Relaxed crystal structures

MgNi2MnO4 (P2), relaxed in r2SCAN+U:
{"group": "P2", "cell": {"a": 5.208, "b": 6.029, "c": 5.198, "beta": 109.59}, "sites": [["Mn", "1a", 0, 0.125, 0], ["Mn", "1b", 0, 0.8767, 0.5], ["Ni", "1a", 0, 0.6232, 0], ["Ni", "1d", 0.5, 0.1278, 0.5], ["Ni", "1c", 0.5, 0.8736, 0], ["Ni", "1c", 0.5, 0.3776, 0], ["Mg", "1d", 0.5, 0.6237, 0.5], ["Mg", "1b", 0, 0.3782, 0.5], ["O", "2e", 0.2521, 0.3819, 0.2579], ["O", "2e", 0.2615, 0.8681, 0.2502], ["O", "2e", 0.2597, 0.1322, 0.7462], ["O", "2e", 0.2508, 0.6209, 0.7545]]}

MgCo2MnO4 (P2), relaxed in r2SCAN+U:
{"group": "P2", "cell": {"a": 5.267, "b": 6.097, "c": 5.235, "beta": 109.67}, "sites": [["Mn", "1a", 0, 0.125, 0], ["Mn", "1b", 0, 0.875, 0.5], ["Co", "1a", 0, 0.6216, 0], ["Co", "1d", 0.5, 0.127, 0.5], ["Co", "1c", 0.5, 0.8714, 0], ["Co", "1c", 0.5, 0.377, 0], ["Mg", "1d", 0.5, 0.6221, 0.5], ["Mg", "1b", 0, 0.3764, 0.5], ["O", "2e", 0.2494, 0.381, 0.2608], ["O", "2e", 0.2607, 0.8671, 0.2512], ["O", "2e", 0.2543, 0.1316, 0.7467], ["O", "2e", 0.2513, 0.6185, 0.7499]]}

Li2NiMnO4 (P1), relaxed in r2SCAN+U:
{"group": "P1", "cell": {"a": 4.984, "b": 5.755, "c": 4.982, "alpha": 90.7, "beta": 97.92, "gamma": 106.53}, "sites": [["Ni", "1a", 0, 0, 0], ["Ni", "1a", 0.5012, 0.124, 0.7396], ["Mn", "1a", 0.5058, 0.3786, 0.2442], ["Mn", "1a", 0.4976, 0.6337, 0.7409], ["Li", "1a", -0.0065, 0.2513, 0.4799], ["Li", "1a", 0.0058, 0.5073, 0.0004], ["Li", "1a", 0.0103, 0.7564, 0.4962], ["Li", "1a", 0.5006, 0.8824, 0.2424], ["O", "1a", 0.2639, 0.0898, 0.353], ["O", "1a", 0.7399, 0.2043, 0.1199], ["O", "1a", 0.274, 0.3326, 0.8899], ["O", "1a", 0.7205, 0.4443, 0.5945], ["O", "1a", 0.2842, 0.5624, 0.3915], ["O", "1a", 0.7274, 0.6738, 0.0952], ["O", "1a", 0.2612, 0.8042, 0.8571], ["O", "1a", 0.7449, 0.9194, 0.6399]]}

Li2CoMnO4 (P1), relaxed in r2SCAN+U:
{"group": "P1", "cell": {"a": 5, "b": 5.832, "c": 4.985, "alpha": 90.83, "beta": 98.2, "gamma": 105.9}, "sites": [["Co", "1a", 0, 0, 0], ["Co", "1a", 0.5002, 0.1246, 0.7372], ["Mn", "1a", 0.5048, 0.3825, 0.2419], ["Mn", "1a", 0.4974, 0.634, 0.7409], ["Li", "1a", -0.0028, 0.2609, 0.4791], ["Li", "1a", 0.0068, 0.5097, 0.0008], ["Li", "1a", 0.0042, 0.7501, 0.4957], ["Li", "1a", 0.5018, 0.8821, 0.2438], ["O", "1a", 0.2652, 0.0949, 0.3492], ["O", "1a", 0.7397, 0.2057, 0.1213], ["O", "1a", 0.2754, 0.3415, 0.8875], ["O", "1a", 0.7198, 0.4462, 0.5933], ["O", "1a", 0.2828, 0.5643, 0.3897], ["O", "1a", 0.7246, 0.6705, 0.0967], ["O", "1a", 0.2612, 0.8051, 0.8564], ["O", "1a", 0.7434, 0.9139, 0.639]]}

Mg2CoMnO4 (P2), relaxed in r2SCAN+U:
{"group": "P2", "cell": {"a": 5.243, "b": 6.062, "c": 5.254, "beta": 109.81}, "sites": [["Mn", "1a", 0, 0.125, 0], ["Mn", "1b", 0, 0.8753, 0.5], ["Co", "1c", 0.5, 0.8724, 0], ["Co", "1c", 0.5, 0.3766, 0], ["Mg", "1a", 0, 0.621, 0], ["Mg", "1d", 0.5, 0.1278, 0.5], ["Mg", "1d", 0.5, 0.6219, 0.5], ["Mg", "1b", 0, 0.3769, 0.5], ["O", "2e", 0.248, 0.3806, 0.2609], ["O", "2e", 0.2594, 0.8673, 0.2514], ["O", "2e", 0.2594, 0.1316, 0.7423], ["O", "2e", 0.2489, 0.6187, 0.7522]]}

Mg2CoMnO4 (R3m), relaxed in r2SCAN+U:
{"group": "R3m", "cell": {"a": 3.025, "c": 29.719}, "sites": [["Mn", "3a", 0, 0, 0], ["Mg", "3a", 0, 0, 0.2482], ["Mg", "3a", 0, 0, 0.5002], ["Co", "3a", 0, 0, 0.7522], ["O", "3a", 0, 0, 0.1275], ["O", "3a", 0, 0, 0.3777], ["O", "3a", 0, 0, 0.6214], ["O", "3a", 0, 0, 0.8744]]}

Mg2CoMnO4 (Cmmm), relaxed in r2SCAN+U:
{"group": "Cmmm", "cell": {"a": 6.056, "b": 8.576, "c": 3.03}, "sites": [["Mn", "2a", 0, 0, 0], ["Co", "2b", 0.5, 0, 0], ["Mg", "4f", 0.25, 0.25, 0.5], ["O", "4h", 0.2559, 0, 0.5], ["O", "4i", 0, 0.2512, 0]]}
